Relaxed structures: NbMn4P2

Films of NbMn4P2 with (001) faces were cut to different thicknesses. Each has the bulk's composition, and bare surfaces. Indices refer to the conventional cell of the ordered crystal (P42/mnm). The in-plane lattice was held at the bulk's, and all atoms relaxed.

The (001) surface of NbMn4P2 (P42/mnm), 3.6 Å film, relaxed in r2SCAN:
14
Lattice="6.7125 0 0 0 6.7125 0 0 0 14.8018" pbc="T T F"
P 1.678 1.678 6.345
P 5.034 5.034 6.345
Mn 4.105 0.749 6.499
Mn 5.964 2.607 6.499
Mn 0.749 4.105 6.499
Mn 2.607 5.964 6.499
Nb 0 0 7.401
Nb 3.356 3.356 7.401
Mn 2.607 0.749 8.303
Mn 0.749 2.607 8.303
Mn 5.964 4.105 8.303
Mn 4.105 5.964 8.303
P 5.034 1.678 8.457
P 1.678 5.034 8.457

The (001) surface of NbMn4P2 (P42/mnm), 3.6 Å film, relaxed in PBEsol:
14
Lattice="6.69 0 0 0 6.69 0 0 0 14.8018" pbc="T T F"
P 1.672 1.672 6.352
P 5.017 5.017 6.352
Mn 4.093 0.748 6.499
Mn 5.942 2.597 6.499
Mn 0.748 4.093 6.499
Mn 2.597 5.942 6.499
Nb 0 0 7.401
Nb 3.345 3.345 7.401
Mn 2.597 0.748 8.303
Mn 0.748 2.597 8.303
Mn 5.942 4.093 8.303
Mn 4.093 5.942 8.303
P 5.017 1.672 8.45
P 1.672 5.017 8.45

The (001) surface of NbMn4P2 (P42/mnm), 5.4 Å film, relaxed in r2SCAN:
21
Lattice="6.7125 0 0 0 6.7125 0 0 0 16.6036" pbc="T T F"
P 1.867 1.867 6.347
P 4.846 4.846 6.347
Mn 3.895 0.85 6.456
Mn 5.863 2.818 6.456
Mn 0.85 3.895 6.456
Mn 2.818 5.863 6.456
Nb 0 0 6.852
Mn 2.38 0.633 8.302
P 5.18 1.532 8.302
Mn 0.633 2.38 8.302
Nb 3.356 3.356 8.302
Mn 6.08 4.332 8.302
P 1.532 5.18 8.302
Mn 4.332 6.08 8.302
Nb 0 0 9.752
Mn 3.895 0.85 10.147
Mn 5.863 2.818 10.147
Mn 0.85 3.895 10.147
Mn 2.818 5.863 10.147
P 1.867 1.867 10.257
P 4.846 4.846 10.257

The (001) surface of NbMn4P2 (P42/mnm), 5.4 Å film, relaxed in PBEsol:
21
Lattice="6.69 0 0 0 6.69 0 0 0 16.6036" pbc="T T F"
P 1.864 1.864 6.362
P 4.826 4.826 6.362
Mn 3.886 0.857 6.465
Mn 5.833 2.804 6.465
Mn 0.857 3.886 6.465
Mn 2.804 5.833 6.465
Nb 0 0 6.861
Mn 2.364 0.628 8.302
P 5.163 1.527 8.302
Mn 0.628 2.364 8.302
Nb 3.345 3.345 8.302
Mn 6.062 4.326 8.302
P 1.527 5.163 8.302
Mn 4.326 6.062 8.302
Nb 0 0 9.743
Mn 3.886 0.857 10.139
Mn 5.833 2.804 10.139
Mn 0.857 3.886 10.139
Mn 2.804 5.833 10.139
P 1.864 1.864 10.242
P 4.826 4.826 10.242

The (001) surface of NbMn4P2 (P42/mnm), 7.2 Å film, relaxed in r2SCAN:
28
Lattice="6.7125 0 0 0 6.7125 0 0 0 18.4054" pbc="T T F"
P 1.858 1.858 6.36
P 4.855 4.855 6.36
Mn 3.875 0.864 6.478
Mn 5.849 2.837 6.478
Mn 0.864 3.875 6.478
Mn 2.837 5.849 6.478
Nb 0 0 6.811
P 5.234 1.478 8.242
P 1.478 5.234 8.242
Mn 2.333 0.586 8.312
Mn 0.586 2.333 8.312
Nb 3.356 3.356 8.267
Mn 6.126 4.379 8.312
Mn 4.379 6.126 8.312
Nb 0 0 10.139
Mn 3.942 1.023 10.094
Mn 5.69 2.77 10.094
Mn 1.023 3.942 10.094
Mn 2.77 5.69 10.094
P 1.878 1.878 10.164
P 4.835 4.835 10.164
Nb 3.356 3.356 11.595
Mn 2.492 0.519 11.927
Mn 0.519 2.492 11.927
Mn 6.193 4.22 11.927
Mn 4.22 6.193 11.927
P 5.214 1.499 12.045
P 1.499 5.214 12.045

The (001) surface of NbMn4P2 (P42/mnm), 7.2 Å film, relaxed in PBEsol:
28
Lattice="6.69 0 0 0 6.69 0 0 0 18.4054" pbc="T T F"
P 1.85 1.85 6.381
P 4.84 4.84 6.381
Mn 3.869 0.875 6.492
Mn 5.815 2.821 6.492
Mn 0.875 3.869 6.492
Mn 2.821 5.815 6.492
Nb 0 0 6.837
Mn 2.327 0.585 8.317
P 5.213 1.477 8.251
Mn 0.585 2.327 8.317
Nb 3.345 3.345 8.28
Mn 6.105 4.363 8.317
P 1.477 5.213 8.251
Mn 4.363 6.105 8.317
Nb 0 0 10.125
Mn 3.93 1.018 10.089
Mn 5.672 2.76 10.089
Mn 1.018 3.93 10.089
Mn 2.76 5.672 10.089
P 1.868 1.868 10.155
P 4.822 4.822 10.155
Nb 3.345 3.345 11.568
Mn 2.47 0.524 11.914
Mn 0.524 2.47 11.914
Mn 6.166 4.22 11.914
Mn 4.22 6.166 11.914
P 5.195 1.495 12.025
P 1.495 5.195 12.025

The (001) surface of NbMn4P2 (P42/mnm), 9.0 Å film, relaxed in r2SCAN:
35
Lattice="6.7125 0 0 0 6.7125 0 0 0 20.2072" pbc="T T F"
P 1.868 1.868 6.372
P 4.845 4.845 6.372
Mn 3.87 0.872 6.486
Mn 5.841 2.843 6.486
Mn 0.872 3.87 6.486
Mn 2.843 5.841 6.486
Nb 0 0 6.817
P 5.217 1.495 8.246
P 1.495 5.217 8.246
Mn 2.319 0.566 8.319
Mn 0.566 2.319 8.319
Nb 3.356 3.356 8.294
Mn 6.147 4.393 8.319
Mn 4.393 6.147 8.319
Nb 0 0 10.104
Mn 3.941 1.028 10.104
P 1.948 1.948 10.104
Mn 5.685 2.772 10.104
Mn 1.028 3.941 10.104
P 4.765 4.765 10.104
Mn 2.772 5.685 10.104
Mn 2.319 0.566 11.888
Mn 0.566 2.319 11.888
Nb 3.356 3.356 11.913
Mn 6.147 4.393 11.888
Mn 4.393 6.147 11.888
P 5.217 1.495 11.961
P 1.495 5.217 11.961
Nb 0 0 13.391
Mn 3.87 0.872 13.721
Mn 5.841 2.843 13.721
Mn 0.872 3.87 13.721
Mn 2.843 5.841 13.721
P 1.868 1.868 13.836
P 4.845 4.845 13.836

The (001) surface of NbMn4P2 (P42/mnm), 9.0 Å film, relaxed in PBEsol:
35
Lattice="6.69 0 0 0 6.69 0 0 0 20.2072" pbc="T T F"
P 1.858 1.858 6.384
P 4.832 4.832 6.384
Mn 3.862 0.878 6.495
Mn 5.812 2.828 6.495
Mn 0.878 3.862 6.495
Mn 2.828 5.812 6.495
Nb 0 0 6.848
Mn 2.313 0.568 8.32
P 5.197 1.493 8.26
Mn 0.568 2.313 8.32
Nb 3.345 3.345 8.311
Mn 6.122 4.377 8.32
P 1.493 5.197 8.26
Mn 4.377 6.122 8.32
Nb 0 0 10.104
Mn 3.927 1.017 10.104
P 1.931 1.931 10.104
Mn 5.673 2.763 10.104
Mn 1.017 3.927 10.104
P 4.759 4.759 10.104
Mn 2.763 5.673 10.104
Mn 2.313 0.568 11.888
P 5.197 1.493 11.947
Mn 0.568 2.313 11.888
Nb 3.345 3.345 11.896
Mn 6.122 4.377 11.888
P 1.493 5.197 11.947
Mn 4.377 6.122 11.888
Nb 0 0 13.359
Mn 3.862 0.878 13.712
Mn 5.812 2.828 13.712
Mn 0.878 3.862 13.712
Mn 2.828 5.812 13.712
P 1.858 1.858 13.823
P 4.832 4.832 13.823
